Relaxed structures: Ti6NO

Films of Ti6NO were cut with (10-10) or (10-11) faces. Each has the bulk's composition, and bare surfaces. Indices refer to the conventional cell of the ordered crystal (P-31c). The in-plane lattice was held at the bulk's, and all atoms relaxed.

Ti6NO (P-31c), relaxed in PBEsol:
{"group": "P-31c", "cell": {"a": 5.119, "c": 9.369}, "sites": [["N", "2a", 0, 0, 0.25], ["O", "2c", "1/3", "2/3", 0.25], ["Ti", "12i", 0.0065, 0.3307, 0.1207]]}

The (10-10) surface of Ti6NO (P-31c), 8.9 Å film, relaxed in r2SCAN:
32
Lattice="5.152 0 0 0 9.4657 0 0 0 20.3891" pbc="T T F"
Ti 1.599 1.245 6.572
O 0 2.366 6.592
Ti 3.553 3.488 6.572
Ti 1.533 5.991 6.561
Ti 3.619 8.208 6.561
Ti 4.222 1.073 7.881
N 2.576 2.366 7.932
Ti 0.93 3.66 7.881
N 2.576 7.099 7.885
Ti 4.267 5.865 8.017
Ti 0.885 8.333 8.017
Ti 1.744 1.163 9.442
Ti 3.408 3.57 9.442
Ti 1.719 5.89 9.411
Ti 3.433 8.308 9.411
O 0 7.099 9.474
O 2.576 2.366 10.915
Ti 4.32 5.896 10.947
Ti 0.832 8.303 10.947
Ti 4.295 1.158 10.978
Ti 0.857 3.575 10.978
Ti 1.691 1.132 12.372
Ti 3.461 3.6 12.372
N 0 2.366 12.504
Ti 1.646 5.806 12.509
N 0 7.099 12.458
Ti 3.506 8.392 12.509
Ti 4.109 1.258 13.828
Ti 1.043 3.475 13.828
Ti 4.175 5.978 13.817
O 2.576 7.099 13.797
Ti 0.977 8.221 13.817

The (10-10) surface of Ti6NO (P-31c), 8.9 Å film, relaxed in PBEsol:
32
Lattice="5.1192 0 0 0 9.3694 0 0 0 20.3891" pbc="T T F"
Ti 1.595 1.239 6.593
O 0 2.342 6.59
Ti 3.524 3.446 6.593
Ti 1.518 5.939 6.587
Ti 3.602 8.115 6.587
Ti 4.194 1.071 7.893
Ti 0.926 3.614 7.893
N 2.56 7.027 7.909
N 2.56 2.342 7.954
Ti 4.238 5.811 8.033
Ti 0.881 8.243 8.033
Ti 1.723 1.164 9.442
Ti 3.396 3.521 9.442
Ti 1.706 5.837 9.412
Ti 3.413 8.217 9.412
O 0 7.027 9.475
O 2.56 2.342 10.914
Ti 4.283 5.849 10.948
Ti 0.837 8.206 10.948
Ti 4.266 1.153 10.977
Ti 0.853 3.532 10.977
Ti 1.678 1.126 12.356
Ti 3.441 3.559 12.356
N 0 7.027 12.436
N 0 2.342 12.48
Ti 1.634 5.755 12.496
Ti 3.485 8.299 12.496
Ti 4.077 1.255 13.802
Ti 1.042 3.43 13.802
Ti 4.154 5.924 13.796
O 2.56 7.027 13.799
Ti 0.965 8.13 13.796

The (10-11) surface of Ti6NO (P-31c), 8.0 Å film, relaxed in r2SCAN:
32
Lattice="5.152 0 0 -2.576 10.4646 0 0 0 20.6255" pbc="T T F"
Ti 1.639 6.667 6.616
Ti 0.959 9.381 6.934
Ti 4.252 1.643 7.333
N 2.582 8.333 7.265
Ti 3.558 4.588 7.54
Ti -0.869 7.294 7.845
O 0.016 3.342 7.881
Ti -1.767 10.042 8.082
Ti 1.757 2.357 8.446
Ti 0.926 5.104 8.675
O -0.001 8.988 8.667
N 2.627 4.054 9.238
Ti 1.698 7.84 9.184
Ti 3.339 0.25 9.525
Ti 4.301 2.933 9.828
Ti 3.433 5.776 10.114
Ti -0.857 8.517 10.511
Ti 0.851 0.895 10.798
Ti 1.813 3.579 11.1
Ti 0.878 6.453 11.442
N -0.051 10.239 11.388
O 2.577 5.305 11.959
Ti 1.65 9.189 11.951
Ti 3.395 1.471 12.179
Ti -0.809 4.251 12.544
O -0.016 0.486 12.745
Ti -1.707 6.999 12.781
Ti -0.982 9.705 13.085
Ti 0.9 2.186 13.293
N -0.006 5.96 13.361
Ti 1.618 4.912 13.692
Ti 0.937 7.626 14.01

The (10-11) surface of Ti6NO (P-31c), 8.0 Å film, relaxed in PBEsol:
32
Lattice="5.1192 0 0 -2.5596 10.3653 0 0 0 20.6255" pbc="T T F"
Ti 1.608 6.602 6.643
Ti 0.939 9.285 6.966
N 2.568 8.237 7.271
Ti 4.224 1.627 7.354
Ti 3.54 4.526 7.565
O 0.032 3.311 7.88
Ti -0.867 7.228 7.864
Ti -1.765 9.924 8.1
Ti 1.753 2.335 8.46
Ti 0.923 5.045 8.684
O -0.008 8.9 8.687
Ti 1.682 7.769 9.187
N 2.615 4.012 9.254
Ti 3.322 0.239 9.535
Ti 4.277 2.906 9.827
Ti 3.421 5.714 10.118
Ti -0.862 8.443 10.507
Ti 0.842 0.886 10.798
Ti 1.797 3.553 11.091
Ti 0.877 6.388 11.439
N -0.055 10.146 11.371
O 2.567 5.258 11.938
Ti 1.637 9.112 11.941
Ti 3.366 1.457 12.165
Ti -0.794 4.234 12.526
O -0.032 0.481 12.745
Ti -1.692 6.93 12.761
Ti -0.981 9.632 13.06
Ti 0.895 2.166 13.272
N -0.009 5.92 13.355
Ti 1.62 4.872 13.66
Ti 0.952 7.555 13.983
